Relaxed structures: amorphous SiO2/HfO2 with an oxide layer of 50% La and 50% Tc

Each slab has the added oxide between SiO2 below and HfO2 above. Learned potentials melted, quenched and relaxed it. DFT then relaxed only its middle, for up to 12 steps.

A slab (Hf24La4O116Si24Tc4), relaxed in r2SCAN:
172
Lattice="10.5 0 0 0 10.5 0 0 0 31" pbc="T T F"
O 0.797 4.043 5.343
O 8.543 4.627 5.319
O 10.306 6.548 5.341
O 1.223 1.496 5.35
O 3.434 2.932 5.634
O 5.775 4.204 5.58
O 0.224 9.252 5.679
Si 10.056 5 5.823
Si 1.808 2.898 5.959
Si 1.114 0.074 6.131
Si 7.151 4.893 6.143
O 6.842 6.506 6.175
O 2.092 7.518 6.171
Si 0.482 7.724 6.223
O 2.669 10.062 6.185
Si 4.738 3.371 6.537
O 4.549 8.046 6.481
Si 3.081 8.616 6.819
Si 5.918 7.465 7.112
O 5.706 2.26 7.307
O 0.391 0.531 7.499
O 10.038 4.964 7.454
O 1.788 3.089 7.596
O 7.397 4.171 7.59
O 6.677 8.809 7.594
O 8.363 1.619 7.684
O 4.088 4.281 7.733
O 0.072 7.45 7.799
Si 7.131 2.637 8.074
Si 9.507 0.617 8.307
O 5.611 6.534 8.404
O 2.691 8.867 8.384
O 8.942 9.605 8.412
Si 2.647 4.184 8.469
O 1.87 5.605 8.458
Si 0.286 5.98 8.479
Si 7.537 9.067 8.94
O 6.879 2.394 9.685
O 7.573 7.628 9.739
O 9.731 1.287 9.787
O 6.837 10.24 9.812
O 3.026 3.748 9.924
Si 6.15 6.787 9.916
Si 2.75 9.49 9.869
O 10.24 5.932 9.988
O 1.637 0.123 10.23
O 4.102 10.346 10.201
O 5.154 7.898 10.478
Si 6.792 1.099 10.669
O 5.991 5.506 10.9
O 2.725 8.312 11.025
Si 9.498 1.48 11.377
Si 2.604 3.946 11.452
Si 0.263 6.024 11.516
Si 1.642 0.999 11.632
O 1.726 2.615 11.648
O 8.006 0.984 11.744
O 5.545 1.219 11.737
O 1.685 5.279 11.653
Si 4.17 7.968 11.74
Si 4.338 0.137 11.796
O 9.5 3.018 11.848
O 0.149 7.584 12.043
O 0.155 0.701 12.197
O 3.999 4.093 12.233
Si 5.163 5.264 12.347
O 2.956 0.605 12.479
O 9.72 5.382 12.57
O 4.259 6.628 12.595
O 4.701 9.266 12.574
O 7.74 7.451 12.787
Si 9.607 3.883 13.211
Tc 9.287 7.857 13.319
O 6.123 4.904 13.525
O 9.285 9.488 13.64
O 0.552 3.532 13.979
O 8.492 3.783 14.307
La 6.299 2.189 14.414
O 9.554 7.037 14.785
O 0.701 0.066 15.35
O 4.5 1.504 15.351
La 7.345 5.596 15.517
Tc 0.681 3.519 15.845
O 7.345 8.495 15.85
O 6.232 3.842 16.141
O 7.368 1.4 16.209
O 2.246 2.998 16.259
O 0.483 5.112 16.376
O 10.009 2.541 16.556
O 0.82 8.133 16.569
Tc 0.662 9.783 16.84
O 5.603 6.907 17.136
Tc 6.488 8.365 17.313
La 4.201 2.004 17.412
Hf 7.646 2.908 17.451
O 8.534 4.77 17.451
O 9.632 10.118 17.633
O 5.481 9.73 17.707
O 2.064 10.339 17.753
O 7.527 8.1 18.642
O 6.08 3.068 18.731
O 8.727 2.645 19.081
O 0.643 3.544 19.402
O 3.599 3.528 19.407
Hf 9.363 4.612 19.532
O 7.331 0.175 19.593
O 3.862 0.86 19.582
O 0.45 8.816 19.611
O 0.489 0.829 19.712
O 0.4 6.042 19.651
O 3.804 6.038 19.677
O 3.805 8.824 19.709
Hf 9.303 10.13 19.85
Hf 5.358 4.703 19.897
O 7.328 5.452 19.863
Hf 2.102 9.981 20.028
Hf 5.473 10.044 20.037
Hf 2.082 4.783 20.065
La 7.389 2.263 21.006
O 8.892 8.494 20.992
O 5.84 8.434 21.124
Hf 0.36 2.238 21.156
Hf 3.757 2.173 21.199
Hf 7.412 7.048 21.232
Hf 0.302 7.418 21.155
Hf 3.848 7.415 21.195
O 9.354 3.562 21.314
O 5.333 3.438 21.379
O 2.098 3.366 21.522
O 2.079 8.54 21.492
O 5.418 0.734 21.631
O 2.172 0.774 21.646
O 9.269 0.756 21.581
O 5.54 6.021 21.637
O 2.102 6.059 21.658
O 9.172 6.096 21.668
O 0.351 1.925 23.322
O 3.858 1.921 23.317
O 7.363 1.922 23.317
O 0.361 7.177 23.331
O 3.867 7.176 23.323
O 7.362 7.175 23.326
O 3.862 4.648 23.508
O 7.361 4.647 23.517
O 0.358 4.651 23.52
O 0.356 9.897 23.523
O 3.857 9.896 23.516
O 7.361 9.894 23.519
Hf 2.107 0.514 23.806
Hf 5.61 0.51 23.8
Hf 9.107 0.514 23.807
Hf 2.112 5.767 23.807
Hf 5.612 5.765 23.805
Hf 9.109 5.766 23.813
Hf 0.357 3.179 24.907
Hf 3.86 3.179 24.899
Hf 7.358 3.174 24.904
Hf 0.359 8.43 24.916
Hf 3.86 8.428 24.91
Hf 7.359 8.427 24.913
O 2.107 1.887 25.274
O 5.61 1.882 25.269
O 9.105 1.883 25.28
O 2.112 4.327 25.329
O 5.606 4.324 25.33
O 9.107 4.326 25.337
O 2.118 7.135 25.281
O 5.61 7.132 25.282
O 9.108 7.134 25.288
O 2.109 9.578 25.337
O 5.609 9.576 25.333
O 9.107 9.578 25.341

A slab (Hf24La4O116Si24Tc4), relaxed in r2SCAN:
172
Lattice="10.5 0 0 0 10.5 0 0 0 31" pbc="T T F"
O 4.267 8.167 5.203
O 4.216 2.88 5.331
O 5.078 5.465 5.257
O 3.462 0.288 5.446
O 9.48 2.924 5.643
O 1.594 2.156 5.725
O 6.843 3.628 5.695
O 1.657 8.867 5.842
Si 5.203 6.975 5.882
Si 3.172 1.799 6.002
Si 5.261 3.991 5.956
O 6.788 7.422 5.984
Si 3.259 9.254 5.953
O 10.28 0.239 6.078
O 8.656 5.58 6.166
O 9.494 8.159 6.214
Si 0.085 1.847 6.274
Si 8.335 3.964 6.27
Si 8.275 7.118 6.646
Si 0.212 9.227 6.565
O 4.516 6.729 7.322
O 3.715 9.208 7.524
O 3.427 1.845 7.613
O 4.916 3.97 7.569
O 0.013 2.103 7.876
O 8.313 3.641 7.851
O 0.502 9.185 8.184
O 8.092 7.309 8.266
Si 3.869 7.798 8.321
Si 4.4 2.756 8.542
Si 9.313 2.744 8.744
O 2.362 7.375 8.749
O 5.733 1.923 8.937
Si 1.006 8.057 9.256
O 8.392 1.565 9.371
O 10.336 6.948 9.417
O 4.79 8.117 9.616
O 10.033 3.755 9.749
Si 8.779 7.277 9.717
Si 6.929 1.881 10.019
O 3.639 3.076 9.966
O 8.704 8.651 10.607
O 8.026 6.182 10.65
O 1.367 8.618 10.722
O 7.161 3.321 10.772
O 3.442 6.548 11.05
O 6.613 0.786 11.154
Si 0.221 3.837 11.186
Si 4.515 7.779 11.175
O 1.335 2.658 11.333
O 1.002 5.25 11.332
Si 2.952 2.818 11.441
O 5.737 6.991 11.852
Si 2.415 5.724 11.973
O 4.19 9.162 12.002
Si 7.22 6.431 12.05
O 3.519 1.438 12.165
Si 7.873 3.601 12.214
O 9.492 3.711 12.23
Si 8.822 8.783 12.248
O 3.143 4.248 12.304
Si 1.297 8.417 12.335
Si 7.15 0.741 12.7
O 8.458 10.281 12.699
O 7.226 4.979 12.78
O 10.274 8.393 12.777
O 1.967 7.012 12.93
O 7.908 7.613 12.904
O 1.913 9.796 12.889
Si 3.429 10.388 12.854
O 7.486 2.321 13.139
O 6.045 0.318 13.724
O 3.674 0.086 14.443
O 4.768 4.795 14.848
La 5.245 2.053 15.019
O 0.087 2.384 15.327
O 7.184 6.013 15.321
O 9.367 8.402 15.537
O 0.975 5.36 15.642
O 4.758 7.511 15.651
Tc 5.561 5.981 15.782
O 2.796 2.721 15.958
O 6.863 2.723 16.403
Tc 1.285 2.057 16.461
La 3.556 9.589 16.462
O 1.491 0.342 16.612
O 1.586 7.833 16.718
O 7.869 10.457 16.759
O 5.113 0.582 16.925
Tc 8.669 8.927 16.972
Tc 1.173 6.205 17.082
O 5.604 5.464 17.435
O 7.535 7.764 17.489
La 8.029 4.341 17.628
O 2.521 5.549 17.885
Hf 6.732 1.377 18.044
O 0.787 2.676 17.985
O 10.171 5.977 18
O 9.923 9.158 18.142
O 8.554 2.377 18.54
O 5.733 2.878 18.827
O 6.288 0.197 19.703
La 4.446 5.916 19.716
O 0.871 0.545 19.881
O 8.192 4.802 19.851
O 3.402 8.072 19.889
O 0.769 7.561 20.009
O 8.873 0.451 20.139
Hf 10.104 2.152 20.06
O 3.141 3.924 20.062
O 3.723 0.715 20.224
O 0.29 4.15 20.164
O 8.756 7.736 20.153
Hf 9.934 5.991 20.415
O 5.943 7.607 20.369
Hf 10.137 9.337 20.356
Hf 4.643 2.601 20.5
Hf 4.83 9.403 20.562
O 5.608 4.527 21.082
Hf 7.451 0.602 21.552
Hf 2.148 0.657 21.572
Hf 1.887 4.134 21.62
Hf 7.417 4.056 21.59
Hf 2.128 7.645 21.574
Hf 7.447 7.803 21.639
O 6.265 2.214 21.666
O 0.928 2.292 21.708
O 8.768 2.447 21.818
O 0.997 9.41 21.84
O 0.804 5.936 21.915
O 3.35 5.986 21.943
O 6.239 9.509 22.014
O 8.485 5.921 22.07
O 3.502 9.385 22.11
O 8.787 9.379 22.079
O 3.396 2.438 22.158
O 2.289 0.666 23.732
O 7.539 0.663 23.732
O 2.289 4.164 23.734
O 7.536 4.165 23.734
O 2.289 7.665 23.731
O 7.539 7.661 23.731
O 4.816 0.666 23.933
O 10.069 0.662 23.932
O 4.816 4.168 23.932
O 10.066 4.16 23.933
O 4.817 7.666 23.93
O 10.067 7.663 23.93
Hf 3.706 2.416 24.216
Hf 8.956 2.411 24.218
Hf 3.705 5.917 24.217
Hf 8.956 5.912 24.216
Hf 3.706 9.415 24.217
Hf 8.957 9.414 24.216
Hf 1.045 0.661 25.32
Hf 6.292 0.664 25.319
Hf 1.042 4.16 25.319
Hf 6.291 4.165 25.32
Hf 1.042 7.661 25.318
Hf 6.294 7.664 25.318
O 2.34 2.413 25.69
O 5.146 2.417 25.745
O 7.587 2.413 25.688
O 10.399 2.41 25.744
O 2.34 5.915 25.69
O 5.149 5.918 25.744
O 7.59 5.916 25.691
O 10.399 5.912 25.741
O 2.34 9.413 25.69
O 5.148 9.414 25.744
O 7.589 9.416 25.688
O 10.399 9.412 25.743

A slab (Hf24La4O116Si24Tc4), relaxed in r2SCAN:
172
Lattice="10.5 0 0 0 10.5 0 0 0 31" pbc="T T F"
O 6.141 0.869 5.235
O 5.346 5.989 5.413
O 4.824 8.987 5.356
O 8.602 1.873 5.522
O 6.362 3.542 5.462
O 3.577 0.885 5.855
Si 7.016 2.098 5.862
Si 4.957 0.007 5.963
O 0.947 1.643 5.996
O 10.083 3.88 5.985
O 9.335 6.486 6.046
Si 5.143 7.518 6.023
O 1.465 5.712 6.089
Si 9.977 2.309 6.331
Si 5.979 4.816 6.391
Si 10.425 5.354 6.541
O 6.708 7.78 6.503
O 1.809 9.721 6.648
Si 2.174 0.802 6.676
Si 7.979 6.825 6.921
O 3.753 7.246 6.886
O 7.331 5.355 7.11
Si 2.366 6.455 7.24
O 6.782 2.084 7.474
O 5.356 10.391 7.561
O 5.014 4.557 7.672
O 1.222 7.476 7.785
O 9.706 1.882 7.877
Si 1.21 9.049 7.995
O 10.347 5.186 8.157
O 8.545 7.534 8.241
Si 6.513 0.741 8.332
O 2.41 1.189 8.272
O 10.334 9.829 8.27
O 2.702 5.34 8.367
O 7.905 10.429 8.35
Si 9.359 0.531 8.711
Si 4.13 4.897 8.988
O 2.184 9.286 9.262
Si 2.491 0.316 9.668
O 6.186 1.167 9.836
Si 10.347 5.289 9.751
Si 8.439 7.408 9.83
O 4.07 3.557 9.897
O 4.545 6.1 10.032
O 8.88 5.869 10.209
O 9.371 0.94 10.278
O 6.976 7.861 10.349
O 3.879 0.262 10.435
O 0.264 3.85 10.387
O 0.937 6.307 10.419
O 9.517 8.416 10.507
O 1.393 0.822 10.722
Si 5.28 0.697 11.08
Si 10.465 0.9 11.472
Si 4.036 3.333 11.507
Si 4.344 6.279 11.648
Si 0.916 3.539 11.849
O 5.962 9.914 11.803
O 4.947 2.061 11.94
O 2.488 3.107 11.922
Si 6.591 8.402 11.858
Si 1.224 6.442 12.012
O 2.837 6.728 12.145
Si 9.599 8.616 12.123
O 4.501 4.735 12.241
O 5.42 7.315 12.278
O 0.056 2.263 12.379
O 10.143 10.118 12.404
O 8.054 8.362 12.619
O 0.896 4.959 12.679
O 0.229 7.552 12.662
O 7.233 1.629 13.983
O 6.188 4.132 14.496
O 6.344 9.015 14.525
La 3.345 4.73 15.021
O 1.323 9.338 15.112
O 9.11 9.62 15.07
Tc 7.081 2.83 15.156
O 4.225 10.296 15.473
O 8.668 3.317 15.673
O 1.588 5.854 15.711
Tc 5.377 9.133 15.898
O 2.556 2.943 16.099
O 4.373 7.662 16.093
Tc 10.459 9.541 16.065
O 6.171 2.207 16.484
O 6.775 7.47 16.787
O 0.093 0.519 16.929
O 4.544 4.755 16.92
La 0.287 3.133 17.096
O 10.288 8.075 17.117
O 6.145 9.972 17.26
Hf 1.305 6.436 17.541
La 4.077 2.653 17.797
O 9.873 5.559 17.835
Hf 5.144 6.526 17.799
Hf 8.313 7 17.937
O 3.043 9.309 18.028
O 1.733 4.556 18.31
O 6.892 5.452 18.264
O 3.12 6.658 18.346
O 2.329 1.249 18.815
O 8.185 8.645 19.076
O 10.146 3.058 19.207
O 5.361 8.078 19.169
Hf 6.607 9.861 19.362
O 7.761 0.929 19.454
Tc 2.877 10.145 19.47
O 4.68 0.524 19.638
O 0.946 6.78 19.673
O 4.862 5.721 19.942
O 8.447 6.362 19.899
Hf 10.105 5.011 19.991
Hf 2.802 5.237 19.99
O 1.249 9.817 20.046
O 3.547 3.321 20.158
Hf 6.817 4.983 20.221
O 6.171 3.129 20.306
O 3.364 8.941 20.813
La 1.153 2.134 20.917
O 8.52 4.04 20.921
O 1.224 4.438 20.991
Hf 8.102 2.031 21.055
Hf 4.895 7.545 21.11
O 6.543 8.916 21.225
Hf 4.728 1.989 21.257
Hf 1.056 7.925 21.333
Hf 8.341 7.87 21.312
O 9.911 8.959 21.481
O 2.986 6.54 21.631
O 3.044 0.996 21.716
O 9.763 1.219 21.74
O 6.55 6.344 21.742
O 6.45 1.087 21.812
O 10.048 6.437 21.772
O 1.213 2.338 23.396
O 4.707 2.341 23.394
O 8.215 2.338 23.393
O 1.212 7.587 23.391
O 4.707 7.59 23.391
O 8.215 7.588 23.388
O 1.218 5.06 23.587
O 4.715 5.064 23.586
O 8.217 5.062 23.58
O 1.216 10.311 23.585
O 4.715 10.315 23.585
O 8.216 10.313 23.587
Hf 2.965 0.932 23.878
Hf 6.466 0.93 23.877
Hf 9.967 0.929 23.878
Hf 2.965 6.181 23.877
Hf 6.467 6.18 23.872
Hf 9.968 6.179 23.874
Hf 1.216 3.595 24.98
Hf 4.715 3.597 24.977
Hf 8.217 3.596 24.973
Hf 1.215 8.843 24.976
Hf 4.714 8.847 24.975
Hf 8.216 8.842 24.974
O 6.465 2.305 25.345
O 9.966 2.302 25.349
O 2.963 7.554 25.346
O 6.465 7.554 25.34
O 9.965 7.551 25.343
O 2.964 2.305 25.35
O 2.968 4.747 25.407
O 6.468 4.746 25.401
O 9.965 4.745 25.403
O 2.966 9.996 25.405
O 6.465 9.994 25.404
O 9.966 9.993 25.405

A slab (Hf24La4O116Si24Tc4), relaxed in r2SCAN:
172
Lattice="10.5 0 0 0 10.5 0 0 0 31" pbc="T T F"
O 1.266 4.502 5.247
O 9.204 5.132 5.424
O 0.423 7.21 5.356
O 2.024 1.841 5.573
O 6.231 4.824 5.612
O 1.295 9.807 5.64
O 7.524 7.031 5.681
Si 0.225 5.643 5.812
O 9.134 9.117 5.795
O 6.347 9.361 5.762
O 3.734 3.728 5.956
Si 7.704 5.474 6.019
Si 2.143 3.384 6.076
Si 0.193 8.676 6.08
Si 7.675 8.526 6.242
O 3.873 10.435 6.164
Si 2.305 0.413 6.306
Si 4.957 4.532 6.641
Si 5.14 9.681 6.837
O 4.251 5.845 7.279
O 0.579 5.734 7.406
O 1.551 3.405 7.618
O 7.866 5.01 7.567
O 4.654 8.32 7.576
O 0.396 8.59 7.672
O 2.048 0.667 7.89
O 5.615 3.677 7.857
O 7.579 8.41 7.868
O 5.914 10.472 8.039
O 7.849 2.363 8.307
Si 7.139 3.821 8.387
Si 4.088 7.032 8.366
Si 1.022 4.642 8.53
O 2.556 7.418 8.717
Si 7.001 9.549 8.862
Si 1.189 8.236 9.02
O 8.219 0.008 9.325
Si 2.289 0.438 9.46
O 10.183 4.699 9.492
O 3.884 0.324 9.749
Si 7.809 1.518 9.716
O 2.176 4.845 9.684
O 4.828 6.597 9.726
O 0.12 7.369 9.847
O 7.098 4.261 9.938
O 1.57 9.547 9.873
O 6.259 1.535 10.21
O 6.358 8.884 10.172
O 1.73 1.635 10.382
Si 10.095 6.005 10.508
Si 4.872 1.052 10.816
O 8.706 2.01 10.956
O 8.571 6.198 10.986
Si 2.049 4.961 11.333
Si 7.451 5.062 11.286
Si 4.737 6.456 11.339
O 4.062 2.266 11.482
O 0.669 5.731 11.699
Si 6.004 9.006 11.741
Si 2.446 2.074 11.801
O 6.077 5.707 11.85
O 3.375 5.755 11.809
O 4.765 7.94 12.034
O 5.165 10.411 11.966
O 1.937 3.564 12.117
O 8.1 4.096 12.4
Si 8.39 2.498 12.485
O 7.2 8.787 12.735
O 2.298 0.952 12.916
O 7.105 1.793 13.143
O 9.738 2.134 13.345
La 3.505 9.859 13.943
O 1.04 5.648 14.726
O 5.592 10.271 14.807
O 0.284 0.373 15.028
Hf 6.669 1.454 15.049
La 7.36 8.566 14.977
O 3.107 7.932 15.114
Tc 10.178 1.943 15.179
O 1.001 2.944 15.251
O 8.446 2.902 15.311
O 9.23 7.01 15.396
O 4.014 1.859 15.555
O 8.11 0.27 15.728
Tc 0.089 6.123 16.013
O 5.516 7.603 16.208
Si 3.895 7.245 16.317
O 6.284 2.633 16.629
O 10.035 4.735 16.853
O 3.67 5.79 16.933
O 9.785 1.847 17.043
O 2.54 0.194 17.089
O 1.021 7.146 17.064
Tc 3.856 1.318 17.169
Hf 8.03 3.212 17.325
O 7.517 8.987 17.463
O 5.168 0.284 17.65
O 3.636 8.233 17.726
O 0.049 9.627 17.656
Hf 8.848 0 17.752
O 7.678 4.961 18.108
Hf 5.721 8.571 18.082
O 3.482 2.53 18.324
Hf 1.724 8.901 18.29
O 7.801 1.615 18.705
La 3.808 5.579 19.207
O 5.878 6.985 19.242
O 1.393 4.949 19.584
O 1.513 7.433 19.687
O 8.631 9.884 19.784
O 5.755 4.455 19.854
O 5.665 9.512 19.883
O 2.211 9.939 19.901
O 9.336 4.559 20.026
Hf 7.395 5.651 19.961
O 9.408 6.987 19.966
Hf 6.914 0.61 20.307
Tc 0.247 5.82 20.525
O 5.128 1.591 20.633
O 0.321 1.948 21.08
O 3.832 7.202 21.132
La 2.54 1.708 21.328
Hf 8.965 8.641 21.333
O 7.319 7.293 21.354
Hf 5.496 8.254 21.435
Hf 2.179 8.51 21.395
O 7.578 2.018 21.512
Hf 9.305 3.057 21.474
Hf 5.702 3.292 21.458
O 3.838 3.908 21.777
O 0.264 4.532 21.929
O 7.422 4.54 21.851
O 0.638 6.883 21.877
O 0.317 9.437 21.901
O 7.302 9.777 21.945
O 3.827 9.683 21.995
O 2.122 3.181 23.558
O 5.625 3.173 23.561
O 9.122 3.176 23.558
O 2.117 8.427 23.558
O 5.623 8.424 23.563
O 9.114 8.427 23.561
O 2.12 5.703 23.744
O 9.117 5.701 23.748
O 5.623 0.448 23.766
O 2.122 0.451 23.759
O 9.12 0.452 23.762
O 5.619 5.697 23.751
Hf 0.369 4.586 24.036
Hf 3.868 4.584 24.041
Hf 7.369 4.582 24.041
Hf 0.369 9.837 24.047
Hf 3.87 9.837 24.054
Hf 7.371 9.834 24.055
Hf 2.122 1.923 25.144
Hf 5.624 1.919 25.148
Hf 9.124 1.922 25.146
Hf 2.118 7.167 25.137
Hf 5.62 7.165 25.142
Hf 9.118 7.165 25.14
O 0.371 3.212 25.509
O 3.869 3.21 25.513
O 7.374 3.209 25.516
O 0.365 8.456 25.512
O 3.865 8.455 25.516
O 7.368 8.454 25.521
O 0.373 0.771 25.575
O 3.872 0.771 25.58
O 7.373 0.769 25.582
O 0.37 6.016 25.563
O 3.867 6.015 25.567
O 7.369 6.013 25.568

A slab (Hf24La4O116Si24Tc4), relaxed in r2SCAN:
172
Lattice="10.5 0 0 0 10.5 0 0 0 31" pbc="T T F"
O 4.432 2.27 5.234
O 1.666 3.479 5.351
O 6.175 0.134 5.519
O 9.395 3.806 5.578
O 7.003 2.709 5.652
O 8.606 9.774 5.903
Si 5.783 1.675 5.961
Si 3.135 2.977 5.967
O 7.207 5.324 6.194
O 6.801 7.912 6.176
O 0.163 8.031 6.226
Si 0.353 3.848 6.302
Si 7.929 3.869 6.305
Si 7.053 9.508 6.346
O 0.58 0.2 6.46
O 3.737 4.37 6.532
Si 10.016 9.482 6.643
O 2.503 6.864 6.679
O 0.433 5.36 6.919
O 2.725 1.775 6.973
Si 6.63 6.561 7.081
Si 0.928 6.899 7.132
Si 3.577 5.791 7.278
O 0.365 2.667 7.449
O 5.041 6.431 7.37
Si 1.262 1.297 7.462
O 5.627 1.62 7.596
O 8.175 3.65 7.891
O 6.676 9.743 7.918
O 9.646 9.429 8.211
O 7.392 6.573 8.526
Si 6.426 0.661 8.653
O 2.892 5.455 8.709
O 0.65 7.372 8.687
O 1.536 0.612 8.891
O 7.923 1.244 8.916
Si 8.158 2.806 9.273
Si 10.162 8.492 9.42
Si 8.151 6.391 10.001
O 5.692 0.396 10.07
O 4.943 4.925 10.113
O 9.485 2.795 10.2
O 7.002 3.45 10.219
Si 3.422 5.351 10.203
O 8.933 7.791 10.186
Si 1.567 0.015 10.348
O 9.313 5.282 10.438
O 0.327 9.484 10.535
O 2.842 9.526 10.503
O 2.619 4.047 10.729
O 3.251 6.798 10.952
Si 6.19 4.591 11.076
O 7.01 6.02 11.078
O 1.611 1.397 11.231
Si 9.521 3.936 11.376
Si 3.436 8.333 11.439
Si 1.906 2.965 11.633
O 4.987 8.794 11.611
Si 5.542 10.34 11.588
O 0.509 3.652 12.059
O 4.391 0.772 12.276
O 5.765 4.147 12.535
O 6.881 10.449 12.46
O 8.657 3.707 12.706
O 2.621 8.423 12.848
O 2.765 2.777 12.996
Si 3.467 1.39 13.411
O 9.196 0.302 13.768
O 2.191 0.411 13.764
Si 7.611 0.21 13.916
Si 2.1 9.32 14.069
La 10.43 2.149 14.255
La 6.969 3.822 14.407
O 7.107 1.562 14.636
O 4.354 6.482 14.616
O 0.657 9.013 14.612
O 4.264 1.562 14.782
O 7.117 9.337 14.8
O 9.822 6.403 15.15
O 3.155 9.016 15.322
O 1.312 3.749 15.356
O 6.999 6.628 15.506
O 9.166 3.596 15.655
O 1.898 6.76 15.737
Tc 3.548 7.284 15.832
O 4.711 3.77 15.944
Hf 10.369 7.987 16.112
Hf 0.085 4.908 16.192
Tc 6.95 8.155 16.241
O 5.254 8.571 16.362
Tc 4.168 2.206 16.548
O 8.646 8.795 16.667
O 2.579 1.352 16.784
O 10.096 1.339 16.909
O 5.422 1.25 17.072
O 7.08 3.597 17.206
O 4.011 6.595 17.339
Hf 8.733 2.668 17.612
O 1.046 9.184 17.581
O 0.051 6.652 17.722
Hf 1.057 0.612 17.987
O 6.93 7.577 18.001
O 10.054 4.085 18.098
O 3.872 3.109 18.176
La 5.66 4.925 18.199
O 2.92 8.162 19.267
Hf 9.777 5.609 19.395
Hf 0.59 8.361 19.449
O 2.263 1.116 19.597
O 8.543 2.136 19.556
O 7.752 5.52 19.61
O 10.324 10.411 19.565
O 5.279 1.028 19.836
O 9.29 7.64 19.885
O 5.074 6.628 19.958
Hf 3.957 2.499 20.123
O 1.132 6.414 20.054
Hf 7.289 7.656 20.183
O 5.457 3.848 20.325
O 5.562 8.821 20.264
Tc 3.955 7.852 20.576
O 2.533 3.787 20.753
Hf 8.91 0.775 20.921
O 7.653 9.69 20.866
O 10.129 4.659 21.156
O 1.216 8.975 21.202
Hf 5.712 0.07 21.394
Hf 1.812 0.322 21.429
Hf 1.543 5.149 21.495
La 7.298 4.312 21.592
O 3.803 9.365 21.595
O 3.257 6.749 21.828
O 0.135 1.354 21.906
O 3.614 1.415 21.921
O 7.161 1.583 21.926
O 7.127 6.763 21.916
O 1.846 0.233 23.57
O 5.348 0.237 23.57
O 8.854 0.233 23.57
O 1.845 5.483 23.571
O 5.344 5.485 23.569
O 8.854 5.484 23.57
O 1.846 2.761 23.766
O 5.343 2.764 23.763
O 8.843 2.761 23.768
O 1.842 8.011 23.77
O 5.342 8.013 23.766
O 8.84 8.01 23.768
Hf 0.094 1.648 24.053
Hf 3.594 1.649 24.053
Hf 7.092 1.651 24.055
Hf 0.092 6.898 24.056
Hf 3.591 6.9 24.055
Hf 7.091 6.9 24.056
Hf 1.845 4.234 25.155
Hf 5.343 4.235 25.154
Hf 8.847 4.235 25.155
Hf 1.843 9.485 25.155
Hf 5.343 9.486 25.155
Hf 8.844 9.484 25.155
O 0.095 0.278 25.528
O 3.593 0.28 25.526
O 7.095 0.28 25.525
O 0.096 5.529 25.53
O 3.593 5.531 25.528
O 7.094 5.529 25.525
O 0.095 3.088 25.577
O 3.595 3.089 25.58
O 7.091 3.09 25.579
O 0.091 8.338 25.58
O 3.594 8.34 25.581
O 7.089 8.339 25.583
